Relaxed structures: Fm-3m VN(100) on Pbam PbZrO3(001)

8 cells of VN(100) on 1 of PbZrO3(001), with [011] along [100]; the film is strained by +1.8% and +1.4% in the plane and −0.7% along its normal. The learned potential PET-MAD placed the film on the substrate, for up to three pairs of terminations. DFT then relaxed up to 6 Å on each side of the interface, with the rest of the substrate held and the rest of the film rigid, and the same atoms of each slab alone.

The interface (48 N, 72 O, 24 Pb, 48 V and 24 Zr atoms), relaxed in r2SCAN+rVV10:
216
Lattice="5.8805 0 0 0 11.8044 0 0 0 50.4" pbc="T T F"
Pb 0.816 1.592 7.619
Pb 3.758 4.315 7.618
O 4.185 7.847 7.923
O 1.24 9.854 7.922
Pb 1.85 7.668 7.961
Pb 4.792 10.034 7.955
O 4.606 2.264 8.085
O 1.671 3.641 8.085
O 0.28 0.316 9.512
O 3.228 5.578 9.517
O 3.192 11.617 9.75
O 0.258 6.092 9.754
Zr 4.489 7.271 9.888
Zr 1.544 10.436 9.887
Zr 4.364 1.495 10.022
Zr 1.427 4.406 10.022
O 2.529 8.52 10.028
O 5.467 9.186 10.027
O 2.973 2.888 10.529
O 0.034 3.013 10.526
O 4.71 1.018 12.031
Pb 1.242 1.542 12.009
Pb 4.179 4.365 12.01
O 1.774 4.884 12.032
O 4.12 7.146 11.952
Pb 1.685 7.46 12.02
Pb 4.629 10.252 12.022
O 1.182 10.557 11.951
O 0.182 2.816 13.793
O 3.122 3.086 13.793
O 2.759 8.718 13.793
O 5.699 8.989 13.793
Zr 4.36 1.469 14.059
Zr 1.42 4.433 14.059
Zr 4.46 7.371 14.059
Zr 1.52 10.335 14.059
O 2.94 0 14.239
O 0 5.902 14.239
O 0 0 14.446
O 2.94 5.902 14.446
Pb 1.189 1.45 16.104
O 4.562 1.858 16.104
O 1.622 4.045 16.104
Pb 4.129 4.452 16.104
Pb 1.752 7.352 16.104
O 4.259 7.76 16.104
O 1.319 9.947 16.104
Pb 4.692 10.354 16.104
O 0 0 17.762
O 2.94 5.902 17.762
O 2.94 0 17.969
O 0 5.902 17.969
Zr 4.36 1.469 18.149
Zr 1.42 4.433 18.149
Zr 4.46 7.371 18.149
Zr 1.52 10.335 18.149
O 0.182 2.816 18.414
O 3.122 3.086 18.414
O 2.759 8.718 18.414
O 5.699 8.989 18.414
O 4.705 1.11 20.2
Pb 1.231 1.52 20.2
Pb 4.172 4.382 20.2
O 1.764 4.792 20.2
O 4.116 7.013 20.2
Pb 1.709 7.422 20.2
Pb 4.649 10.284 20.2
O 1.176 10.694 20.2
O 0.182 2.816 21.986
O 3.122 3.086 21.986
O 2.759 8.718 21.986
O 5.699 8.989 21.986
Zr 4.36 1.469 22.251
Zr 1.42 4.433 22.251
Zr 4.46 7.371 22.251
Zr 1.52 10.335 22.251
O 2.94 0 22.432
O 0 5.902 22.432
O 0 0 22.639
O 2.94 5.902 22.639
Pb 1.189 1.45 24.297
O 4.562 1.858 24.297
O 1.622 4.045 24.297
Pb 4.129 4.452 24.297
Pb 1.752 7.352 24.297
O 4.259 7.76 24.297
O 1.319 9.947 24.297
Pb 4.692 10.354 24.297
O 0 0 25.955
O 2.94 5.902 25.955
O 2.938 0 26.241
O 0.003 5.902 26.236
Zr 4.37 1.486 26.335
Zr 1.427 4.41 26.34
Zr 4.452 7.386 26.335
Zr 1.515 10.31 26.339
O 0.214 2.79 26.609
O 3.162 3.118 26.617
O 2.73 8.695 26.609
O 5.659 9.021 26.615
O 4.715 1.12 28.38
O 1.783 4.793 28.387
O 4.109 7.022 28.379
O 1.155 10.699 28.383
Pb 1.221 1.423 28.501
Pb 4.176 4.43 28.472
Pb 1.721 7.321 28.511
Pb 4.642 10.332 28.457
Zr 4.374 1.466 30.423
O 0.028 2.946 30.411
O 3.029 3.05 30.414
Zr 1.448 4.436 30.442
Zr 4.449 7.37 30.421
O 2.897 8.835 30.4
O 5.783 8.963 30.416
Zr 1.493 10.341 30.433
O 2.893 0.049 30.555
O 0.031 0.06 30.646
O 0.052 5.957 30.554
O 2.922 5.954 30.643
N 4.404 1.486 32.561
N 1.486 1.629 32.615
N 1.499 4.463 32.596
N 4.423 7.407 32.562
N 1.451 7.513 32.598
N 1.435 10.353 32.588
V 0.159 0.147 32.682
V 2.768 0.097 32.695
V 5.819 2.973 32.697
V 3.135 3.067 32.708
N 4.46 4.51 32.671
V 0.189 6.024 32.693
V 2.825 6.03 32.688
V 2.935 8.824 32.692
V 5.666 9.005 32.702
N 4.344 10.398 32.669
V 4.413 1.765 34.508
V 4.413 7.672 34.513
N 5.798 0.143 34.637
V 1.456 1.479 34.644
N 2.878 3.097 34.649
V 1.478 4.721 34.576
N 3.032 6.045 34.645
V 1.497 7.383 34.634
N 0.069 9 34.641
V 1.471 10.623 34.566
N 3.008 0.152 34.653
N 0.079 3.095 34.652
V 4.425 4.41 34.673
N 5.821 6.055 34.652
N 2.861 8.994 34.652
V 4.395 10.307 34.671
V 0.155 0.144 36.619
N 4.415 1.564 36.616
N 1.47 4.505 36.631
V 2.784 6.046 36.62
N 4.408 7.464 36.619
V 5.712 8.999 36.648
N 1.471 10.411 36.627
V 2.795 0.15 36.656
N 1.474 1.695 36.681
V 3.114 3.099 36.656
V 5.723 3.1 36.671
N 4.409 4.661 36.691
V 0.145 6.046 36.663
N 1.464 7.594 36.674
V 3.099 8.999 36.68
N 4.413 10.56 36.689
N 2.939 0.155 38.657
N 5.879 0.155 38.657
V 1.468 1.631 38.657
V 4.409 1.631 38.657
N 2.939 3.107 38.657
N 5.879 3.107 38.657
V 1.468 4.582 38.657
V 4.409 4.582 38.657
N 2.939 6.058 38.657
N 5.879 6.058 38.657
V 1.468 7.533 38.657
V 4.409 7.533 38.657
N 2.939 9.009 38.657
N 5.879 9.009 38.657
V 1.468 10.484 38.657
V 4.409 10.484 38.657
N 1.477 1.633 40.681
N 4.417 1.633 40.681
N 1.477 4.584 40.681
N 4.417 4.584 40.681
N 1.477 7.535 40.681
N 4.417 7.535 40.681
N 1.477 10.487 40.681
N 4.417 10.487 40.681
V 0.006 0.156 40.769
V 2.946 0.156 40.769
V 0.006 3.107 40.769
V 2.946 3.107 40.769
V 0.006 6.059 40.769
V 2.946 6.059 40.769
V 0.006 9.01 40.769
V 2.946 9.01 40.769
V 1.472 1.633 42.568
V 4.412 1.633 42.568
V 1.472 4.584 42.568
V 4.412 4.584 42.568
V 1.472 7.535 42.568
V 4.412 7.535 42.568
V 1.472 10.486 42.568
V 4.412 10.486 42.568
N 0.006 0.16 42.798
N 2.946 0.16 42.798
N 0.006 3.111 42.798
N 2.946 3.111 42.798
N 0.006 6.062 42.798
N 2.946 6.062 42.798
N 0.006 9.013 42.798
N 2.946 9.013 42.798

The strained slab of Fm-3m VN(100) alone (48 N and 48 V atoms), relaxed in r2SCAN+rVV10:
96
Lattice="5.8805 0 0 0 11.8044 0 0 0 24" pbc="T T F"
N 1.554 1.588 6.79
N 1.386 4.526 6.789
N 1.555 7.49 6.79
N 1.386 10.428 6.789
N 4.488 1.568 6.986
N 4.333 4.543 6.987
N 4.489 7.47 6.986
N 4.332 10.446 6.986
V 2.833 0.023 7.123
V 0.104 0.19 7.124
V 0.092 2.945 7.116
V 2.848 3.171 7.117
V 2.833 5.924 7.123
V 0.104 6.093 7.124
V 0.092 8.847 7.116
V 2.849 9.075 7.117
V 1.335 1.579 8.888
V 1.605 4.531 8.888
V 1.334 7.481 8.888
V 1.605 10.433 8.889
N 5.875 0.021 9.006
N 2.944 0.188 9.006
N 2.938 2.961 8.989
N 0.003 3.15 8.989
N 5.875 5.923 9.006
N 2.945 6.09 9.006
N 2.938 8.863 8.989
N 0.002 9.053 8.989
V 4.554 1.595 9.063
V 4.266 4.516 9.064
V 4.554 7.497 9.063
V 4.266 10.419 9.063
N 4.406 1.497 11.05
N 1.466 1.658 10.984
V 3.08 3.059 11.011
V 5.743 3.053 11.013
N 1.475 4.453 10.984
N 4.415 4.616 11.05
N 4.406 7.399 11.05
N 1.466 7.56 10.984
V 3.08 8.961 11.011
V 5.743 8.955 11.013
N 1.475 10.355 10.984
N 4.415 10.518 11.05
V 0.189 0.104 11.091
V 2.75 0.104 11.09
V 0.189 6.006 11.091
V 2.749 6.007 11.09
N 2.938 0.105 13.03
N 5.878 0.105 13.03
V 1.468 1.581 13.03
V 4.408 1.581 13.03
N 2.938 3.056 13.03
N 5.878 3.056 13.03
V 1.468 4.532 13.03
V 4.408 4.532 13.03
N 2.938 6.008 13.03
N 5.878 6.008 13.03
V 1.468 7.483 13.03
V 4.408 7.483 13.03
N 2.938 8.959 13.03
N 5.878 8.959 13.03
V 1.468 10.434 13.03
V 4.408 10.434 13.03
V 0.005 0.106 15.142
V 2.945 0.106 15.142
N 1.476 1.583 15.054
N 4.417 1.583 15.054
V 0.005 3.057 15.142
V 2.945 3.057 15.142
N 1.476 4.534 15.054
N 4.417 4.534 15.054
V 0.005 6.008 15.142
V 2.945 6.008 15.142
N 1.476 7.485 15.054
N 4.417 7.485 15.054
V 0.005 8.959 15.142
V 2.945 8.959 15.142
N 1.476 10.436 15.054
N 4.417 10.436 15.054
V 1.471 1.583 16.941
V 4.411 1.583 16.941
V 1.471 4.534 16.941
V 4.411 4.534 16.941
V 1.471 7.485 16.941
V 4.411 7.485 16.941
V 1.471 10.436 16.941
V 4.411 10.436 16.941
N 0.005 0.11 17.171
N 2.946 0.11 17.171
N 0.005 3.061 17.171
N 2.946 3.061 17.171
N 0.005 6.012 17.171
N 2.946 6.012 17.171
N 0.005 8.963 17.171
N 2.946 8.963 17.171

The interface (48 N, 72 O, 24 Pb, 48 V and 24 Zr atoms), relaxed in r2SCAN+rVV10:
216
Lattice="5.8805 0 0 0 11.8044 0 0 0 48" pbc="T T F"
Pb 1.123 1.361 6.506
Pb 4.069 4.543 6.514
Pb 1.805 7.257 6.521
Pb 4.75 10.448 6.521
O 4.814 0.945 6.644
O 1.878 4.953 6.645
O 3.997 6.843 6.647
O 1.06 10.867 6.646
O 0.334 2.697 8.326
O 3.272 3.201 8.325
O 2.614 8.608 8.326
O 5.556 9.095 8.321
Zr 4.384 1.483 8.611
Zr 1.443 4.419 8.612
Zr 4.435 7.383 8.611
Zr 1.496 10.324 8.611
O 5.875 5.896 8.679
O 2.944 11.802 8.682
O 2.935 5.903 9.149
O 5.878 11.8 9.151
Pb 1.174 1.439 10.686
O 4.551 1.85 10.674
O 1.608 4.05 10.674
Pb 4.113 4.468 10.687
Pb 1.763 7.347 10.688
O 4.275 7.749 10.673
O 1.337 9.956 10.674
Pb 4.701 10.369 10.688
O 0 0 12.338
O 2.94 5.902 12.338
O 2.94 0 12.545
O 0 5.902 12.545
Zr 4.36 1.469 12.725
Zr 1.42 4.433 12.725
Zr 4.46 7.371 12.725
Zr 1.52 10.335 12.725
O 0.182 2.816 12.991
O 3.122 3.086 12.991
O 2.759 8.718 12.991
O 5.699 8.989 12.991
O 4.705 1.11 14.777
Pb 1.231 1.52 14.777
Pb 4.172 4.382 14.777
O 1.764 4.792 14.777
O 4.116 7.013 14.777
Pb 1.709 7.422 14.777
Pb 4.649 10.284 14.777
O 1.176 10.694 14.777
O 0.182 2.816 16.562
O 3.122 3.086 16.562
O 2.759 8.718 16.562
O 5.699 8.989 16.562
Zr 4.36 1.469 16.828
Zr 1.42 4.433 16.828
Zr 4.46 7.371 16.828
Zr 1.52 10.335 16.828
O 2.94 0 17.008
O 0 5.902 17.008
O 0 0 17.215
O 2.94 5.902 17.215
Pb 1.189 1.45 18.873
O 4.562 1.858 18.873
O 1.622 4.045 18.873
Pb 4.129 4.452 18.873
Pb 1.752 7.352 18.873
O 4.259 7.76 18.873
O 1.319 9.947 18.873
Pb 4.692 10.354 18.873
O 0 0 20.531
O 2.94 5.902 20.531
O 2.94 0 20.738
O 0 5.902 20.738
Zr 4.36 1.469 20.918
Zr 1.42 4.433 20.918
Zr 4.46 7.371 20.918
Zr 1.52 10.335 20.918
O 0.182 2.816 21.184
O 3.122 3.086 21.184
O 2.759 8.718 21.184
O 5.699 8.989 21.184
O 4.705 1.11 22.969
Pb 1.231 1.52 22.969
Pb 4.172 4.382 22.969
O 1.764 4.792 22.969
O 4.116 7.013 22.969
Pb 1.709 7.422 22.969
Pb 4.649 10.284 22.969
O 1.176 10.694 22.969
O 0.122 2.901 24.726
O 3.072 3.01 24.705
O 2.639 8.631 24.864
O 5.578 9.084 24.858
Zr 4.404 1.479 25.027
Zr 1.474 4.41 25.022
Zr 4.478 7.292 25.012
Zr 1.528 10.409 25.02
O 0.171 6.039 25.173
O 3.087 11.682 25.17
O 0.094 0.078 25.419
O 3.03 5.849 25.374
Pb 1.751 7.416 26.888
Pb 4.691 10.232 26.951
O 4.49 1.844 27.078
O 1.643 4.105 27.074
O 4.262 7.724 27.052
O 1.3 9.97 27.054
Pb 1.196 1.502 27.388
Pb 4.151 4.294 27.386
O 5.871 0.035 29.037
Zr 4.323 1.422 29.138
Zr 1.395 4.475 29.115
O 2.9 5.943 29.142
Zr 4.419 7.412 29.11
Zr 1.475 10.265 29.118
O 2.814 0.068 29.153
O 0.019 2.913 29.216
O 5.838 5.913 29.172
O 3.022 3.068 29.254
O 2.938 8.878 29.323
O 5.803 8.915 29.318
N 4.363 1.508 31.279
N 1.442 1.55 31.292
N 1.485 4.433 31.254
N 4.453 4.513 31.321
N 4.369 7.379 31.279
N 1.432 10.352 31.274
N 4.374 10.467 31.333
V 0.014 0.038 31.411
V 2.7 0.128 31.398
V 0.033 2.869 31.377
V 3.164 3.154 31.383
V 0.018 5.863 31.399
V 2.718 6.053 31.38
N 1.419 7.457 31.378
V 5.688 8.931 31.4
V 3.097 8.974 31.39
V 1.445 4.727 33.204
V 4.393 7.674 33.241
V 1.441 10.613 33.231
N 2.966 0.152 33.347
V 1.412 1.491 33.33
V 4.39 1.777 33.252
N 0.061 3.1 33.342
N 2.849 3.099 33.331
N 2.993 6.045 33.32
N 2.852 9.002 33.342
N 5.776 0.144 33.355
V 4.416 4.422 33.352
N 5.787 6.046 33.358
V 1.449 7.359 33.39
N 0.049 8.997 33.355
V 4.397 10.344 33.364
N 4.386 1.555 35.323
V 3.066 3.087 35.336
N 1.444 4.516 35.315
V 2.756 6.048 35.322
N 4.383 7.46 35.322
V 3.062 8.994 35.341
V 5.689 9.008 35.34
N 1.445 10.406 35.322
V 0.147 0.144 35.369
V 2.76 0.134 35.379
N 1.453 1.697 35.364
V 5.705 3.093 35.365
N 4.375 4.646 35.374
V 0.133 6.056 35.382
N 1.441 7.611 35.394
N 4.379 10.555 35.382
N 2.912 0.155 37.356
N 5.852 0.155 37.356
V 1.442 1.631 37.356
V 4.382 1.631 37.356
N 2.912 3.106 37.356
N 5.852 3.106 37.356
V 1.442 4.582 37.356
V 4.382 4.582 37.356
N 2.912 6.057 37.356
N 5.852 6.057 37.356
V 1.442 7.533 37.356
V 4.382 7.533 37.356
N 2.912 9.008 37.356
N 5.852 9.008 37.356
V 1.442 10.484 37.356
V 4.382 10.484 37.356
N 1.45 1.633 39.379
N 4.391 1.633 39.379
N 1.45 4.584 39.379
N 4.391 4.584 39.379
N 1.45 7.535 39.379
N 4.391 7.535 39.379
N 1.45 10.486 39.379
N 4.391 10.486 39.379
V 2.919 0.156 39.467
V 5.859 0.156 39.467
V 2.919 3.107 39.467
V 5.859 3.107 39.467
V 2.919 6.058 39.467
V 5.859 6.058 39.467
V 2.919 9.009 39.467
V 5.859 9.009 39.467
V 1.445 1.633 41.266
V 4.385 1.633 41.266
V 1.445 4.584 41.266
V 4.385 4.584 41.266
V 1.445 7.535 41.266
V 4.385 7.535 41.266
V 1.445 10.486 41.266
V 4.385 10.486 41.266
N 2.919 0.16 41.497
N 5.86 0.16 41.497
N 2.919 3.111 41.497
N 5.86 3.111 41.497
N 2.919 6.062 41.497
N 5.86 6.062 41.497
N 2.919 9.013 41.497
N 5.86 9.013 41.497

The interface (48 N, 72 O, 24 Pb, 48 V and 24 Zr atoms), relaxed in r2SCAN+rVV10:
216
Lattice="5.8805 0 0 0 11.8044 0 0 0 50.4" pbc="T T F"
O 0.055 2.835 7.642
O 2.994 3.064 7.644
O 2.888 8.742 7.64
O 5.832 8.959 7.63
O 2.938 0.002 7.917
Zr 4.312 1.585 7.944
Zr 1.372 4.317 7.946
O 5.872 5.895 7.922
Zr 4.505 7.492 7.944
Zr 1.564 10.216 7.947
O 2.937 5.903 8.227
O 0.001 11.802 8.227
Pb 1.255 1.322 9.742
Pb 4.201 4.589 9.739
Pb 1.68 7.224 9.751
Pb 4.617 10.495 9.758
O 4.401 1.775 9.884
O 1.453 4.12 9.885
O 4.426 7.681 9.885
O 1.484 10.019 9.886
O 0.002 0 11.481
O 2.937 5.905 11.478
O 5.878 5.901 11.82
O 2.945 11.802 11.817
Zr 4.368 1.481 11.96
Zr 1.427 4.426 11.959
Zr 4.452 7.381 11.96
Zr 1.513 10.328 11.96
O 0.182 2.816 12.217
O 3.122 3.086 12.217
O 2.759 8.718 12.217
O 5.699 8.989 12.217
O 4.705 1.11 14.003
Pb 1.231 1.52 14.003
Pb 4.172 4.382 14.003
O 1.764 4.792 14.003
O 4.116 7.013 14.003
Pb 1.709 7.422 14.003
Pb 4.649 10.284 14.003
O 1.176 10.694 14.003
O 0.182 2.816 15.789
O 3.122 3.086 15.789
O 2.759 8.718 15.789
O 5.699 8.989 15.789
Zr 4.36 1.469 16.054
Zr 1.42 4.433 16.054
Zr 4.46 7.371 16.054
Zr 1.52 10.335 16.054
O 2.94 0 16.235
O 0 5.902 16.235
O 0 0 16.442
O 2.94 5.902 16.442
Pb 1.189 1.45 18.099
O 4.562 1.858 18.099
O 1.622 4.045 18.099
Pb 4.129 4.452 18.099
Pb 1.752 7.352 18.099
O 4.259 7.76 18.099
O 1.319 9.947 18.099
Pb 4.692 10.354 18.099
O 0 0 19.757
O 2.94 5.902 19.757
O 2.94 0 19.964
O 0 5.902 19.964
Zr 4.36 1.469 20.145
Zr 1.42 4.433 20.145
Zr 4.46 7.371 20.145
Zr 1.52 10.335 20.145
O 0.182 2.816 20.41
O 3.122 3.086 20.41
O 2.759 8.718 20.41
O 5.699 8.989 20.41
O 4.705 1.11 22.196
Pb 1.231 1.52 22.196
Pb 4.172 4.382 22.196
O 1.764 4.792 22.196
O 4.116 7.013 22.196
Pb 1.709 7.422 22.196
Pb 4.649 10.284 22.196
O 1.176 10.694 22.196
O 0.182 2.816 23.982
O 3.122 3.086 23.982
O 2.759 8.718 23.982
O 5.699 8.989 23.982
Zr 4.36 1.469 24.247
Zr 1.42 4.433 24.247
Zr 4.46 7.371 24.247
Zr 1.52 10.335 24.247
O 2.94 0 24.428
O 0 5.902 24.428
O 0 0 24.635
O 2.94 5.902 24.635
Pb 1.164 1.394 26.298
O 4.503 1.835 26.292
O 1.667 4.119 26.299
Pb 4.096 4.318 26.294
Pb 1.791 7.298 26.298
O 4.318 7.736 26.294
O 1.275 10.018 26.298
Pb 4.727 10.224 26.294
O 5.877 0.081 28.145
O 2.955 5.981 28.148
O 2.824 0.061 28.157
O 0.131 5.97 28.173
Zr 4.29 1.407 28.34
Zr 4.54 7.309 28.343
O 3.091 3.117 28.442
Zr 1.386 4.357 28.387
O 5.738 9.021 28.442
Zr 1.562 10.26 28.387
O 0.035 2.919 28.454
O 2.915 8.822 28.459
Pb 4.206 3.992 30.226
Pb 4.622 9.894 30.227
Pb 1.006 1.122 30.255
Pb 1.937 7.022 30.254
O 4.486 1.652 30.428
O 1.75 4.718 30.429
O 4.342 7.559 30.433
O 1.209 10.628 30.426
N 2.754 0.369 32.525
N 3.1 3.311 32.48
N 0.192 6.278 32.532
N 5.741 9.224 32.489
N 5.737 0.309 32.622
V 4.28 1.665 32.649
N 0.104 3.328 32.602
V 1.629 4.633 32.629
N 3.09 6.206 32.618
N 2.852 9.217 32.598
V 1.35 10.548 32.631
V 4.539 7.577 32.654
V 1.602 2.019 32.831
V 4.68 4.924 32.826
V 1.34 7.914 32.832
V 4.151 10.811 32.827
V 2.84 3.305 34.504
V 0.112 9.207 34.516
V 3.058 0.395 34.557
N 4.431 1.919 34.605
N 1.512 4.856 34.607
V 5.772 6.3 34.565
N 4.397 7.82 34.608
N 1.436 10.763 34.607
V 5.716 0.347 34.68
N 1.459 1.762 34.695
V 0.161 3.339 34.7
N 4.442 4.706 34.684
V 3.109 6.245 34.677
N 1.492 7.662 34.696
V 2.782 9.243 34.694
N 4.388 10.606 34.686
N 2.916 0.35 36.642
V 4.445 1.668 36.623
N 3.001 3.306 36.621
V 1.446 4.619 36.642
N 0.036 6.25 36.642
V 4.387 7.568 36.618
N 5.829 9.204 36.625
V 1.501 10.523 36.636
N 0.12 0.35 36.687
V 1.49 2.002 36.708
N 5.792 3.295 36.691
V 4.354 4.928 36.698
N 2.829 6.252 36.685
V 1.465 7.9 36.709
N 3.035 9.198 36.689
V 4.475 10.828 36.696
V 0.002 0.351 38.665
V 2.942 0.351 38.665
N 1.472 1.827 38.665
N 4.412 1.827 38.665
V 0.002 3.302 38.665
V 2.942 3.302 38.665
N 1.472 4.778 38.665
N 4.412 4.778 38.665
V 0.002 6.254 38.665
V 2.942 6.254 38.665
N 1.472 7.729 38.665
N 4.412 7.729 38.665
V 0.002 9.205 38.665
V 2.942 9.205 38.665
N 1.472 10.68 38.665
N 4.412 10.68 38.665
N 0.011 0.353 40.689
N 2.951 0.353 40.689
N 0.011 3.305 40.689
N 2.951 3.305 40.689
N 0.011 6.256 40.689
N 2.951 6.256 40.689
N 0.011 9.207 40.689
N 2.951 9.207 40.689
V 1.479 1.828 40.777
V 4.42 1.828 40.777
V 1.479 4.779 40.777
V 4.42 4.779 40.777
V 1.479 7.73 40.777
V 4.42 7.73 40.777
V 1.479 10.681 40.777
V 4.42 10.681 40.777
V 0.005 0.353 42.576
V 2.945 0.353 42.576
V 0.005 3.304 42.576
V 2.945 3.304 42.576
V 0.005 6.255 42.576
V 2.945 6.255 42.576
V 0.005 9.207 42.576
V 2.945 9.207 42.576
N 1.48 1.831 42.806
N 4.42 1.831 42.806
N 1.48 4.782 42.806
N 4.42 4.782 42.806
N 1.48 7.734 42.806
N 4.42 7.734 42.806
N 1.48 10.685 42.806
N 4.42 10.685 42.806
